Relaxed structures from a DFT study of an O vacancy holding one H in amorphous Sn-Zn oxide (Sn:Zn = 1:2)

They can include metastable forms and reference structures, such as a clean host or a free molecule. Learned potentials proposed many of the starting structures, and made any amorphous part.

A periodic cell (HO87Sn22Zn44, charge +1), relaxed in r2SCAN:
154
Lattice="12.4303 0 0 0 12.4303 0 0 0 12.4303" pbc="T T T"
Sn 0.158 8.859 0.003
O 10.583 9.262 0.006
O 6.416 11.773 0.337
O 9.858 11.932 0.34
Zn 8.039 0.472 0.45
O 11.589 2.828 0.358
Zn 11.173 0.926 0.499
Zn 0.421 5.882 0.456
O 2.538 6.533 0.551
O 2.575 12.189 0.625
O 6.5 2.506 0.695
Sn 9.152 5.861 0.663
O 2.038 9.182 0.694
Sn 6.42 9.703 0.789
Zn 4.631 12.048 1.061
Zn 4.668 2.752 1.236
O 7.342 5.288 1.577
O 0.954 4.604 1.7
O 0.189 7.586 1.657
O 8.86 1.569 1.842
Sn 7.977 3.347 1.803
O 9.653 7.321 1.845
O 6.766 7.872 1.8
Sn 10.072 10.489 1.75
Zn 1.736 10.746 1.887
O 12.101 10.674 1.947
Sn 5.552 6.184 2.019
O 8.097 10.076 2.052
O 12.084 1.153 2.216
Sn 2.194 7.659 2.214
O 4.303 1.122 2.283
Sn 12.193 3.158 2.274
O 4.389 4.401 2.339
O 9.854 4.424 2.261
Zn 2.365 1.179 2.428
O 5.329 10.496 2.388
O 4.214 7.681 2.496
Zn 2.466 4.518 3.01
Zn 11.29 7.76 2.979
Sn 8.293 8.118 3.123
O 10.016 11.831 3.338
O 1.615 2.715 3.408
O 2.161 9.349 3.364
O 1.603 12.091 3.393
O 10.062 9.155 3.501
Zn 8.747 0.862 3.617
Zn 4.093 9.75 3.639
Zn 6.855 10.61 3.615
Sn 11.988 12.105 3.623
O 7.376 3.288 3.726
O 2.255 6.346 3.809
Zn 5.193 0.748 4.02
O 11.599 3.55 4.139
Zn 5.497 3.863 4.125
Sn 10.157 5.146 4.117
O 5.578 5.884 4.134
O 8.538 6.449 4.206
O 11.643 6.401 4.221
O 7.033 12.347 4.328
H 7.29 9.097 4.364
Zn 3.997 7.014 4.505
O 4.201 11.593 4.727
O 4.958 2.323 5.064
Zn 1.277 9.496 5.065
O 12.059 10.617 5.054
Zn 2.418 12.404 5.109
O 12.024 0.899 5.274
Sn 0.66 2.726 5.439
Zn 7.1 5.937 5.437
Zn 0.74 6.149 5.386
O 4.239 8.77 5.355
Zn 10.262 9.773 5.37
O 8.861 1.346 5.54
Zn 8.068 3.144 5.657
O 1.655 4.461 5.761
O 9.573 4.469 5.823
O 2.13 1.532 6.18
O 0.979 7.96 6.171
Sn 7.687 12.219 6.286
O 2.145 10.806 6.351
O 10.186 8.225 6.541
O 9.128 10.898 6.487
Zn 10.547 1.477 6.565
O 6.755 4.308 6.554
O 6.937 7.392 6.63
Sn 4.22 10.727 6.572
Zn 4.022 2.061 6.651
O 6.281 10.76 6.667
Zn 0.185 11.523 6.741
Zn 5.195 7.838 6.905
O 11.793 2.951 7.035
Zn 2.88 4.733 7.173
O 11.945 5.981 7.334
O 3.696 6.469 7.355
Zn 2.536 8.1 7.434
O 4.106 0.158 7.541
Zn 8.647 7.561 7.505
Sn 10.612 4.517 7.66
Sn 11.823 7.982 7.657
O 9.088 3.086 7.853
O 11.882 10.031 7.923
O 7.213 0.754 7.973
O 4.173 9.253 7.955
O 3.553 3.233 8.123
O 10.125 0.477 8.233
Zn 10.108 10.896 8.185
Zn 2.338 0.505 8.279
O 9.044 5.759 8.284
Zn 6.745 9.829 8.314
O 0.524 0.012 8.377
Sn 7.463 4.557 8.397
O 1.145 8.122 8.817
Zn 5.48 0.35 8.952
O 7.882 8.554 9.014
Sn 8.673 1.592 9.201
Zn 4.361 6.219 9.235
Zn 0.974 10.099 9.209
Zn 11.742 1.018 9.421
O 6.156 5.652 9.473
O 10.676 7.924 9.527
O 5.804 10.956 9.589
O 11.229 4.549 9.684
O 7.525 3.202 9.845
O 2.636 11.029 9.861
O 9.577 10.621 10.005
O 2.144 1.419 10.103
Sn 3.432 2.958 10.134
Zn 4.234 9.791 10.088
O 5.021 1.756 10.169
O 2.978 5.042 10.189
Zn 1.948 6.958 10.189
O 3.696 7.787 10.242
Zn 11.301 6.364 10.34
O 10.312 1.979 10.379
Sn 9.112 8.711 10.594
O 7.818 0.726 10.849
Zn 7.216 11.313 10.848
O 0.367 10.338 11.11
Zn 6.51 2.323 11.234
Zn 6.667 6.333 11.171
Zn 10.939 11.191 11.209
Sn 1.709 12.163 11.232
O 12.239 0.37 11.315
O 0.425 7.156 11.349
Sn 10.534 3.671 11.353
O 8.475 6.893 11.476
O 7.711 9.616 11.698
O 3.568 3.218 12.138
O 4.792 9.531 12.103
Zn 3.511 5.103 12.192
O 10.96 5.548 12.18
Zn 3.835 7.901 12.206
O 8.783 3.983 12.289
O 5.199 6.247 12.419

A periodic cell (HO87Sn22Zn44, charge +1), relaxed in HSE06:
154
Lattice="12.4303 0 0 0 12.4303 0 0 0 12.4303" pbc="T T T"
O 10.62 9.28 0.073
Zn 8.061 0.471 0.449
O 11.561 2.83 0.374
O 6.433 11.76 0.354
O 9.876 11.931 0.37
Zn 11.212 0.912 0.492
Zn 0.414 5.874 0.456
O 2.536 6.538 0.533
O 2.568 12.171 0.605
O 6.508 2.531 0.684
Sn 9.154 5.857 0.666
O 2.015 9.18 0.694
Sn 6.44 9.699 0.805
Zn 4.63 12.019 1.064
Zn 4.676 2.744 1.224
O 0.982 4.56 1.65
O 7.339 5.291 1.556
O 0.199 7.574 1.648
Sn 7.974 3.356 1.8
O 9.642 7.317 1.84
O 6.77 7.878 1.818
Sn 10.092 10.495 1.78
O 8.831 1.577 1.858
Zn 1.705 10.75 1.881
Sn 5.564 6.182 2.013
O 12.1 10.708 2.012
O 8.117 10.07 2.053
O 12.118 1.15 2.211
Sn 2.2 7.669 2.186
O 4.306 1.11 2.272
Sn 12.232 3.139 2.263
O 4.401 4.407 2.321
O 9.814 4.444 2.259
Zn 2.372 1.171 2.44
O 5.345 10.484 2.402
O 4.213 7.661 2.456
Zn 2.475 4.528 2.973
Zn 11.283 7.747 2.954
Sn 8.304 8.115 3.122
O 1.623 2.723 3.412
O 2.166 9.342 3.35
O 10.027 11.84 3.353
O 1.607 12.097 3.41
O 10.067 9.151 3.499
Zn 8.748 0.861 3.629
Zn 6.883 10.615 3.606
Sn 11.995 12.121 3.637
O 7.38 3.306 3.716
Zn 4.083 9.778 3.66
O 2.245 6.354 3.768
Zn 5.196 0.741 4.02
O 11.612 3.575 4.093
Zn 5.502 3.863 4.097
Sn 10.148 5.144 4.103
O 5.577 5.888 4.113
O 11.618 6.402 4.214
O 8.545 6.451 4.2
H 7.323 9.079 4.37
O 7.037 12.34 4.352
Zn 3.992 7.022 4.452
O 4.198 11.596 4.752
O 4.949 2.33 5.043
Zn 1.277 9.498 5.053
O 12.067 10.645 5.076
Zn 2.408 12.404 5.127
O 12.013 0.951 5.239
O 4.212 8.752 5.346
Sn 0.648 2.748 5.421
Zn 7.093 5.94 5.426
Zn 0.734 6.166 5.354
Zn 10.268 9.784 5.373
O 8.852 1.341 5.555
Zn 8.078 3.148 5.649
O 1.629 4.474 5.762
O 9.597 4.455 5.806
O 2.113 1.553 6.176
O 0.964 7.965 6.17
Sn 7.691 12.22 6.299
O 2.154 10.796 6.351
O 9.121 10.904 6.498
Zn 10.552 1.484 6.57
Zn 4.029 2.08 6.633
O 6.77 4.306 6.56
O 6.927 7.395 6.614
O 10.196 8.248 6.564
Sn 4.213 10.757 6.598
O 6.266 10.789 6.68
Zn 0.211 11.47 6.785
Zn 5.178 7.833 6.864
O 11.793 2.974 7.015
Zn 2.831 4.737 7.202
O 11.928 5.989 7.368
O 3.686 6.46 7.374
Zn 2.54 8.097 7.422
O 4.083 0.178 7.543
Zn 8.636 7.565 7.489
Sn 10.609 4.519 7.655
Sn 11.824 7.98 7.665
O 9.102 3.087 7.856
O 4.193 9.264 7.94
O 7.223 0.754 7.976
O 11.885 10.017 7.961
O 3.474 3.199 8.125
O 10.119 0.479 8.243
Zn 2.287 0.669 8.213
Zn 10.102 10.89 8.2
O 9.039 5.753 8.255
Zn 6.697 9.833 8.323
O 0.524 0.037 8.371
Sn 7.477 4.55 8.389
O 1.149 8.102 8.809
Zn 5.47 0.361 8.945
O 7.858 8.559 8.998
Sn 8.677 1.595 9.201
Zn 4.378 6.216 9.237
Zn 0.982 10.062 9.247
Zn 11.726 1.001 9.439
O 6.173 5.631 9.466
O 10.655 7.919 9.54
O 5.789 10.97 9.606
O 11.194 4.537 9.69
O 7.545 3.204 9.832
O 2.626 10.992 9.904
O 9.58 10.593 10.021
O 2.16 1.419 10.115
O 5.035 1.799 10.143
Sn 3.433 2.959 10.142
Zn 4.229 9.797 10.121
O 2.999 5.024 10.184
Zn 1.96 6.963 10.198
O 3.709 7.783 10.248
Zn 11.282 6.352 10.34
O 10.301 1.979 10.393
Sn 9.074 8.697 10.564
O 7.822 0.725 10.844
Zn 7.196 11.312 10.87
O 0.356 10.321 11.127
Zn 6.526 2.326 11.223
Zn 6.683 6.292 11.17
Sn 1.717 12.161 11.218
O 12.255 0.35 11.308
O 0.417 7.144 11.338
Zn 10.93 11.143 11.252
Sn 10.524 3.665 11.36
O 8.481 6.891 11.481
O 7.709 9.6 11.701
O 3.564 3.211 12.134
O 4.811 9.527 12.136
Zn 3.515 5.097 12.193
O 10.954 5.536 12.185
Zn 3.883 7.878 12.209
O 8.785 3.992 12.288
O 5.211 6.233 12.422
Sn 0.162 8.83 12.42

A periodic cell (O88Sn22Zn44), relaxed in r2SCAN:
154
Lattice="12.4303 0 0 0 12.4303 0 0 0 12.4303" pbc="T T T"
O 5.185 6.134 0.053
O 10.608 9.207 0.057
O 11.6 2.816 0.376
Zn 0.49 5.832 0.428
O 6.379 11.748 0.357
O 9.84 11.911 0.372
Zn 8.017 0.44 0.498
Zn 11.167 0.906 0.539
Sn 9.087 5.835 0.647
O 2.566 6.51 0.592
O 2.011 9.183 0.724
O 2.548 12.175 0.657
O 6.481 2.487 0.752
Sn 6.376 9.655 0.799
Zn 4.599 12.055 1.114
Zn 4.663 2.76 1.332
O 7.328 5.269 1.667
O 0.225 7.526 1.656
O 0.916 4.607 1.766
O 6.771 7.839 1.807
Sn 10.07 10.465 1.783
O 8.816 1.538 1.899
Sn 7.955 3.328 1.864
O 9.653 7.21 1.891
Zn 1.683 10.733 1.921
O 8.092 10.044 2.015
O 12.072 10.743 2.009
Sn 5.509 6.199 2.11
Sn 2.239 7.649 2.25
O 4.269 1.119 2.348
O 11.962 1.186 2.299
Sn 12.108 3.187 2.322
O 9.863 4.355 2.322
O 4.375 4.402 2.438
O 5.285 10.519 2.362
Zn 2.332 1.188 2.477
O 4.234 7.749 2.47
Zn 11.32 7.7 2.951
Zn 2.429 4.516 3.091
Sn 8.308 8.081 3.124
O 2.136 9.344 3.394
O 9.946 11.79 3.4
O 1.546 12.103 3.422
O 1.57 2.711 3.453
O 10.112 9.107 3.462
Zn 6.885 10.764 3.495
Zn 4.112 9.651 3.59
Zn 8.731 0.865 3.688
Sn 11.927 12.104 3.673
O 7.35 3.272 3.787
O 2.291 6.357 3.878
Zn 5.128 0.77 4.106
O 11.583 3.576 4.211
Zn 5.482 3.896 4.198
Sn 10.107 5.147 4.17
O 5.535 5.931 4.237
O 8.484 6.44 4.303
O 11.594 6.405 4.282
O 6.977 12.418 4.406
O 7.424 9.206 4.491
O 4.169 11.612 4.794
Zn 3.912 6.868 5.006
O 4.899 2.364 5.12
Zn 1.19 9.482 5.053
O 11.982 10.604 5.106
Zn 2.375 12.383 5.13
O 11.98 0.902 5.309
O 4.324 8.85 5.343
Zn 10.142 9.726 5.348
Zn 0.728 6.127 5.4
Sn 0.621 2.72 5.479
O 8.851 1.315 5.615
Zn 7.042 5.938 5.554
Zn 8.049 3.108 5.703
O 1.621 4.441 5.818
Zn 6.215 8.72 5.838
O 9.543 4.433 5.871
O 2.085 1.507 6.22
O 0.939 7.951 6.181
Sn 7.663 12.171 6.333
O 2.075 10.77 6.361
O 9.127 10.886 6.543
Zn 10.54 1.421 6.636
O 6.734 4.275 6.594
O 10.112 8.222 6.616
Sn 4.129 10.706 6.62
Zn 3.974 2.065 6.696
O 6.247 10.656 6.737
Zn 0.148 11.457 6.798
O 3.624 6.447 7.011
O 6.647 7.265 6.96
O 11.758 2.922 7.092
Zn 2.842 4.724 7.281
O 11.904 5.954 7.357
Zn 2.573 8.098 7.413
O 4.047 0.145 7.581
Zn 8.587 7.516 7.578
Sn 10.578 4.486 7.695
Sn 11.806 7.945 7.673
O 9.038 3.062 7.916
O 7.162 0.704 8.015
O 4.127 9.262 8.016
O 11.892 9.973 8.004
O 3.426 3.18 8.182
Zn 10.102 10.848 8.231
O 10.072 0.441 8.302
Zn 2.248 0.598 8.253
O 9.004 5.728 8.305
O 0.458 0.037 8.374
Sn 7.428 4.514 8.446
Zn 5.027 6.98 8.384
Zn 6.582 9.774 8.489
O 1.182 8.009 8.819
Zn 5.402 0.353 8.995
O 7.827 8.53 9.062
Sn 8.626 1.565 9.255
Zn 1.006 9.961 9.265
O 6.085 5.671 9.386
Zn 11.694 0.982 9.484
O 10.653 7.87 9.572
O 11.201 4.519 9.704
O 5.723 10.982 9.68
O 7.473 3.181 9.91
O 2.598 10.958 9.911
Zn 2.129 6.739 10.044
O 9.569 10.563 10.045
O 2.103 1.361 10.144
O 3.883 7.641 10.089
Zn 4.167 9.722 10.111
O 4.968 1.777 10.19
Sn 3.339 2.943 10.207
O 10.272 1.961 10.432
O 2.645 4.864 10.366
Zn 11.391 6.331 10.352
Sn 9.084 8.66 10.633
O 7.775 0.711 10.899
Zn 7.176 11.302 10.901
Zn 6.522 6.3 11.118
O 0.337 10.281 11.123
Zn 6.439 2.298 11.292
O 0.537 7.08 11.308
Zn 10.922 11.128 11.261
Sn 1.685 12.11 11.263
O 12.21 0.315 11.361
Sn 10.527 3.662 11.388
O 8.363 6.859 11.488
O 7.683 9.596 11.712
Zn 3.893 7.733 12.1
O 4.782 9.405 12.08
O 3.569 3.138 12.223
Zn 3.456 5.026 12.228
O 10.934 5.551 12.195
O 8.769 3.945 12.338
Sn 0.191 8.758 12.401

A periodic cell (O88Sn22Zn44), relaxed in HSE06:
154
Lattice="12.4303 0 0 0 12.4303 0 0 0 12.4303" pbc="T T T"
O 5.188 6.139 0.055
O 10.648 9.231 0.122
O 11.568 2.824 0.395
Zn 0.474 5.834 0.435
O 6.399 11.739 0.373
O 9.852 11.908 0.4
Zn 8.035 0.447 0.496
Zn 11.185 0.9 0.529
O 2.565 6.519 0.582
O 2.543 12.157 0.647
O 6.489 2.505 0.736
Sn 9.085 5.832 0.662
O 2 9.174 0.739
Sn 6.397 9.654 0.812
Zn 4.609 12.033 1.123
Zn 4.671 2.756 1.315
O 7.305 5.274 1.641
O 0.961 4.567 1.714
O 0.236 7.514 1.666
O 6.767 7.849 1.828
Sn 10.084 10.468 1.809
O 8.796 1.556 1.909
Sn 7.945 3.341 1.858
O 9.634 7.229 1.878
Zn 1.668 10.726 1.93
O 8.11 10.04 2.018
Sn 5.513 6.203 2.106
O 12.074 10.746 2.057
Sn 2.244 7.646 2.24
O 4.278 1.114 2.337
O 12.024 1.163 2.272
Sn 12.191 3.147 2.306
O 9.788 4.403 2.309
O 4.389 4.409 2.421
O 5.3 10.508 2.369
Zn 2.346 1.162 2.481
O 4.23 7.733 2.458
Zn 11.302 7.689 2.935
Zn 2.45 4.524 3.062
Sn 8.311 8.084 3.128
O 1.586 2.71 3.444
O 2.142 9.326 3.392
O 9.966 11.805 3.401
O 1.553 12.098 3.44
O 10.109 9.107 3.47
Zn 6.899 10.76 3.5
Zn 4.116 9.63 3.584
Zn 8.735 0.866 3.692
Sn 11.939 12.112 3.681
O 7.347 3.282 3.774
O 2.291 6.357 3.86
Zn 5.135 0.772 4.11
O 11.587 3.584 4.141
Sn 10.097 5.138 4.147
Zn 5.485 3.893 4.179
O 5.53 5.931 4.225
O 8.491 6.443 4.295
O 11.572 6.394 4.267
O 6.985 12.41 4.421
O 7.427 9.198 4.489
O 4.17 11.622 4.809
Zn 3.911 6.864 5.004
O 4.886 2.371 5.112
Zn 1.195 9.486 5.051
O 11.993 10.629 5.123
Zn 2.374 12.381 5.147
O 11.959 0.949 5.266
O 4.32 8.85 5.345
Zn 0.715 6.142 5.377
Zn 10.153 9.736 5.358
Sn 0.604 2.73 5.46
Zn 7.037 5.938 5.541
O 8.844 1.312 5.623
Zn 8.06 3.113 5.69
O 1.586 4.445 5.809
O 9.571 4.418 5.849
Zn 6.208 8.732 5.834
O 2.064 1.524 6.2
O 0.928 7.955 6.185
Sn 7.669 12.174 6.338
O 2.09 10.759 6.365
Zn 10.541 1.427 6.639
O 6.753 4.274 6.597
O 10.125 8.24 6.637
Sn 4.134 10.721 6.62
O 9.126 10.899 6.551
Zn 3.956 2.072 6.683
O 6.243 10.674 6.731
Zn 0.174 11.415 6.834
O 6.646 7.267 6.942
O 3.609 6.435 7.02
O 11.754 2.944 7.067
Zn 2.789 4.719 7.288
O 11.889 5.963 7.385
Zn 2.583 8.102 7.418
O 4.033 0.15 7.578
Zn 8.584 7.52 7.574
Sn 10.577 4.489 7.69
Sn 11.81 7.945 7.677
O 9.055 3.064 7.919
O 7.177 0.704 8.012
O 4.151 9.282 8.007
O 11.894 9.962 8.035
Zn 2.233 0.65 8.249
O 3.373 3.163 8.182
Zn 10.094 10.846 8.247
O 10.07 0.445 8.314
O 8.999 5.72 8.273
O 0.453 0.069 8.358
Sn 7.443 4.506 8.435
Zn 5.031 6.941 8.376
Zn 6.519 9.768 8.483
O 1.181 7.997 8.815
Zn 5.402 0.363 8.983
O 7.796 8.541 9.046
Sn 8.633 1.569 9.254
Zn 0.999 9.926 9.31
O 6.112 5.658 9.38
Zn 11.685 0.973 9.499
O 10.621 7.863 9.578
O 11.166 4.519 9.712
O 5.715 10.995 9.69
O 7.487 3.179 9.889
O 2.581 10.947 9.937
Zn 2.129 6.745 10.066
O 3.878 7.656 10.09
Zn 4.162 9.736 10.132
O 9.578 10.532 10.061
O 2.116 1.354 10.168
O 4.973 1.812 10.158
Sn 3.334 2.941 10.206
O 10.264 1.97 10.443
O 2.654 4.856 10.353
Zn 11.366 6.331 10.364
Sn 9.041 8.646 10.6
O 7.781 0.711 10.89
Zn 7.159 11.302 10.916
Zn 6.535 6.269 11.124
O 0.343 10.269 11.154
Zn 6.447 2.3 11.274
O 0.518 7.091 11.314
Zn 10.915 11.079 11.305
Sn 1.682 12.106 11.267
O 12.216 0.296 11.354
Sn 10.512 3.665 11.397
O 8.37 6.857 11.498
O 7.686 9.585 11.716
Zn 3.92 7.737 12.105
O 4.804 9.411 12.104
O 3.58 3.143 12.207
Zn 3.459 5.031 12.217
O 10.926 5.543 12.206
O 8.764 3.962 12.329
Sn 0.196 8.748 12.421

A periodic cell (HO87Sn22Zn44, net moment 1 μB), relaxed in r2SCAN:
154
Lattice="12.4303 0 0 0 12.4303 0 0 0 12.4303" pbc="T T T"
O 5.178 6.171 0.027
O 10.561 9.174 0.025
O 11.512 2.823 0.393
Zn 0.464 5.808 0.402
O 6.268 11.736 0.361
O 9.752 11.858 0.398
Zn 10.842 0.989 0.627
Sn 9.104 5.881 0.645
O 2.536 6.471 0.571
O 1.985 9.122 0.72
O 2.467 12.116 0.681
O 6.54 2.406 0.804
Sn 6.333 9.648 0.795
Zn 7.498 0.554 1.135
Zn 4.478 11.989 1.124
Zn 4.668 2.731 1.305
O 7.306 5.307 1.628
O 0.957 4.569 1.706
O 0.169 7.492 1.661
O 9.016 1.672 1.815
Sn 10.024 10.467 1.792
Sn 8.008 3.402 1.86
O 9.629 7.312 1.858
O 6.707 7.857 1.863
Zn 1.662 10.649 1.933
O 12.045 10.597 2.045
Sn 5.482 6.17 2.088
O 8.032 10.024 2.127
O 12.071 1.115 2.213
Sn 2.181 7.571 2.244
O 4.164 1.119 2.278
Sn 12.184 3.132 2.289
O 9.823 4.504 2.28
Zn 2.231 1.133 2.397
O 4.399 4.369 2.428
O 4.182 7.7 2.415
O 5.227 10.451 2.363
Zn 11.284 7.761 2.977
Zn 2.456 4.481 3.061
Sn 8.273 8.102 3.103
O 6.973 0.335 3.223
O 1.567 2.695 3.419
O 2.124 9.265 3.396
O 9.988 11.815 3.376
O 1.575 12.023 3.416
Zn 4.104 9.483 3.53
Zn 6.769 10.929 3.494
Zn 8.831 0.932 3.624
O 10.018 9.125 3.555
Sn 11.966 12.076 3.653
O 7.408 3.388 3.781
O 2.293 6.305 3.879
Zn 5.225 0.872 3.965
O 11.559 3.564 4.136
Sn 10.124 5.168 4.149
Zn 5.508 3.899 4.219
O 5.529 5.936 4.222
O 11.604 6.43 4.269
O 8.487 6.525 4.312
H 7.202 9.229 4.372
O 4.364 11.661 4.817
Zn 3.911 6.823 5.032
O 4.966 2.346 5.134
Zn 1.215 9.473 5.062
O 12.023 10.611 5.12
Zn 2.523 12.379 5.051
O 11.96 0.909 5.259
O 4.401 8.817 5.309
Zn 0.713 6.11 5.423
Zn 10.245 9.744 5.426
O 8.816 1.309 5.532
Sn 0.633 2.696 5.453
Zn 7.049 5.943 5.535
Zn 8.05 3.115 5.709
Zn 6.307 8.773 5.743
O 1.61 4.426 5.82
O 9.531 4.479 5.844
O 2.125 1.495 6.081
O 0.943 7.945 6.187
O 2.146 10.778 6.292
Sn 7.648 12.124 6.286
Zn 10.52 1.411 6.584
O 6.728 4.303 6.577
O 10.134 8.208 6.623
Sn 4.183 10.67 6.599
O 9.133 10.846 6.572
Zn 3.953 1.985 6.678
O 6.275 10.499 6.785
Zn 0.235 11.5 6.789
O 6.736 7.346 6.865
O 11.733 2.924 7.032
O 3.617 6.437 7.017
Zn 2.852 4.691 7.276
O 11.904 5.953 7.343
Zn 2.544 8.089 7.42
O 4.098 0.085 7.615
Zn 8.613 7.526 7.611
Sn 10.573 4.482 7.674
Sn 11.811 7.946 7.689
O 9.017 3.052 7.846
O 7.21 0.642 7.997
O 4.069 9.241 8.014
O 11.926 9.995 7.988
O 3.47 3.155 8.158
Zn 10.14 10.879 8.247
O 0.519 0.102 8.342
O 10.116 0.457 8.267
O 9.009 5.721 8.3
Sn 7.409 4.541 8.432
Zn 4.964 7.044 8.411
Zn 2.386 0.306 8.48
Zn 6.667 9.784 8.582
O 1.165 7.999 8.835
Zn 5.497 0.334 9.02
O 7.847 8.483 9.128
Sn 8.632 1.568 9.214
O 6.09 5.754 9.342
Zn 0.975 9.93 9.313
Zn 11.722 1.009 9.46
O 10.666 7.893 9.569
O 11.198 4.528 9.684
O 5.77 10.966 9.746
O 7.492 3.225 9.893
O 2.548 11.005 9.911
O 9.565 10.58 10.048
Zn 2.111 6.721 10.05
O 3.84 7.666 10.105
Zn 4.168 9.755 10.104
O 2.127 1.337 10.223
O 5.01 1.773 10.177
Sn 3.371 2.918 10.175
O 2.651 4.847 10.317
Zn 11.387 6.335 10.325
O 10.276 2.001 10.373
Sn 9.117 8.687 10.684
O 7.765 0.752 10.824
Zn 7.28 11.375 10.995
Zn 6.526 6.342 11.095
O 0.306 10.298 11.159
Zn 6.509 2.26 11.285
O 0.52 7.088 11.305
Zn 10.868 11.211 11.293
Sn 1.578 12.114 11.315
O 12.127 0.356 11.371
Sn 10.489 3.678 11.365
O 8.359 6.896 11.503
O 7.705 9.63 11.779
Zn 3.83 7.757 12.117
O 4.739 9.416 12.082
O 3.656 3.168 12.174
Zn 3.477 5.043 12.161
O 10.929 5.564 12.17
O 8.739 4.004 12.312
Sn 0.144 8.747 12.414

A periodic cell (HO87Sn22Zn44, net moment 1 μB), relaxed in HSE06:
154
Lattice="12.4303 0 0 0 12.4303 0 0 0 12.4303" pbc="T T T"
O 5.182 6.19 0.029
Sn 0.138 8.752 0.013
O 10.576 9.185 0.048
O 11.491 2.825 0.401
Zn 0.435 5.817 0.427
O 6.274 11.728 0.366
O 9.772 11.847 0.411
Zn 10.817 0.995 0.641
O 2.514 6.461 0.572
Sn 9.115 5.875 0.653
O 1.981 9.102 0.731
O 2.46 12.099 0.68
O 6.543 2.422 0.792
Sn 6.347 9.65 0.79
Zn 4.474 11.962 1.126
Zn 7.441 0.575 1.187
Zn 4.664 2.736 1.28
O 7.294 5.308 1.594
O 0.955 4.549 1.692
O 0.175 7.497 1.678
O 8.993 1.683 1.824
O 9.628 7.326 1.83
Sn 10.034 10.465 1.795
Sn 8.004 3.413 1.852
O 6.703 7.863 1.869
Zn 1.653 10.636 1.943
Sn 5.486 6.169 2.086
O 8.049 10.012 2.099
O 12.044 10.59 2.063
O 12.072 1.105 2.205
Sn 2.179 7.559 2.249
O 4.177 1.116 2.257
Sn 12.211 3.106 2.275
O 9.791 4.522 2.27
Zn 2.248 1.119 2.4
O 4.408 4.377 2.408
O 4.178 7.69 2.367
O 5.232 10.428 2.356
Zn 2.459 4.486 3.034
Zn 11.266 7.751 2.977
Sn 8.281 8.104 3.08
O 6.972 0.308 3.24
O 1.567 2.691 3.398
O 2.134 9.246 3.393
O 10.002 11.812 3.369
O 1.569 12.023 3.414
O 10.008 9.126 3.547
Zn 4.119 9.439 3.528
Zn 6.782 10.896 3.48
Zn 8.829 0.917 3.626
Sn 11.969 12.08 3.651
O 7.413 3.401 3.766
O 2.313 6.305 3.875
Zn 5.221 0.863 3.968
O 11.556 3.561 4.091
Sn 10.128 5.155 4.13
Zn 5.512 3.891 4.199
O 5.524 5.933 4.209
O 8.511 6.508 4.241
O 11.598 6.414 4.255
H 7.217 9.247 4.342
O 4.361 11.662 4.831
O 4.96 2.349 5.123
Zn 3.925 6.807 5.073
Zn 1.222 9.481 5.06
O 12.033 10.63 5.12
Zn 2.514 12.373 5.052
O 11.943 0.937 5.221
O 4.397 8.798 5.32
Sn 0.618 2.696 5.425
Zn 0.7 6.126 5.422
Zn 10.256 9.757 5.421
O 8.81 1.3 5.534
Zn 7.088 5.925 5.489
Zn 8.066 3.116 5.705
O 1.574 4.426 5.801
O 9.549 4.49 5.83
Zn 6.298 8.774 5.761
O 2.115 1.518 6.031
O 0.956 7.953 6.197
O 2.154 10.783 6.284
Sn 7.661 12.124 6.303
Zn 10.525 1.423 6.58
O 6.75 4.302 6.583
O 10.191 8.225 6.621
Sn 4.183 10.695 6.608
O 9.132 10.846 6.578
Zn 3.935 1.984 6.664
O 6.903 7.35 6.751
O 6.263 10.511 6.782
Zn 0.26 11.479 6.811
O 11.736 2.946 7.003
O 3.578 6.408 7.082
Zn 2.757 4.659 7.293
O 11.905 5.964 7.369
Zn 2.556 8.12 7.433
O 4.091 0.098 7.619
Zn 8.661 7.537 7.6
Sn 10.584 4.488 7.669
Sn 11.833 7.957 7.696
O 9.043 3.058 7.835
O 7.223 0.664 7.983
O 4.024 9.309 8.033
O 11.938 10.002 8.01
O 3.43 3.135 8.16
O 0.531 0.142 8.322
O 10.117 0.464 8.265
O 9.03 5.714 8.301
Zn 10.14 10.88 8.255
Sn 7.436 4.551 8.416
Zn 2.394 0.303 8.523
Zn 6.632 9.751 8.572
Zn 4.722 6.797 8.659
O 1.156 8.005 8.841
Zn 5.515 0.344 9.012
O 7.861 8.49 9.117
Sn 8.643 1.58 9.198
O 6.121 5.723 9.383
Zn 0.964 9.924 9.355
Zn 11.723 1.013 9.457
O 10.656 7.9 9.567
O 11.189 4.523 9.691
O 5.78 10.971 9.738
O 7.514 3.234 9.862
O 2.527 11.03 9.939
Zn 2.032 6.732 10.107
Zn 4.162 9.794 10.111
O 9.581 10.572 10.059
O 5.019 1.8 10.16
Sn 3.376 2.918 10.171
O 3.761 7.68 10.157
O 2.141 1.345 10.262
O 2.717 4.871 10.261
Zn 11.338 6.336 10.335
O 10.27 2.01 10.37
Sn 9.107 8.693 10.666
O 7.764 0.754 10.783
Zn 7.279 11.38 10.999
Zn 6.576 6.318 11.137
O 0.321 10.299 11.202
Zn 6.534 2.265 11.261
O 0.473 7.103 11.327
Zn 10.876 11.195 11.318
Sn 1.568 12.127 11.334
O 12.13 0.354 11.354
Sn 10.484 3.672 11.364
O 8.395 6.899 11.511
O 7.7 9.617 11.767
Zn 3.498 5.071 12.128
O 4.756 9.43 12.081
O 3.651 3.193 12.153
O 10.925 5.546 12.175
Zn 3.822 7.789 12.176
O 8.744 4.013 12.305
